Relaxed surfaces of LaAg (Pm-3m)

Miller indices refer to the conventional cell with roughly a = 3.8 Å. A slab's termination, or an adsorbate's site, needn't be the most stable one. Unless it was free, the lattice is the bulk crystal's, which may come from another functional.

A (110) slab (3 Ag and 3 La atoms), relaxed in RPBE:
6
Lattice="3.883 0 0 0 5.4914 0 0 0 21.1314" pbc="T T F"
La 0 0 7.844
Ag 1.941 2.746 8.013
Ag 1.941 0 10.566
La 0 2.746 10.566
Ag 1.941 2.746 13.119
La 0 0 13.287

A (110) slab with N added as an adsorbate (6 Ag, 6 La and 1 N atoms), relaxed in RPBE with the first 8 atoms held:
13
Lattice="3.883 5.4914 0 -3.883 5.4914 0 0 0 21.1314" pbc="T T F"
La 0 0 6.594
La 0 5.491 6.594
Ag -1.941 2.746 6.763
Ag 1.941 2.746 6.763
La 0 2.746 9.316
Ag -1.941 5.491 9.316
Ag 1.941 5.491 9.316
La 0 8.237 9.316
N 0 2.746 11.702
Ag -1.433 8.237 12.077
Ag 1.36 8.237 12.124
La -0.022 0.537 12.184
La -0.022 4.955 12.184

A (110) slab (6 Ag and 6 La atoms), relaxed in RPBE with the first 8 atoms held:
12
Lattice="3.883 5.4914 0 -3.883 5.4914 0 0 0 21.1314" pbc="T T F"
La 0 0 6.594
La 0 5.491 6.594
Ag -1.941 2.746 6.763
Ag 1.941 2.746 6.763
La 0 2.746 9.316
Ag -1.941 5.491 9.316
Ag 1.941 5.491 9.316
La 0 8.237 9.316
Ag -1.936 2.746 11.866
Ag 1.939 2.746 11.867
La -3.88 5.492 12.05
La 0.003 5.491 12.05
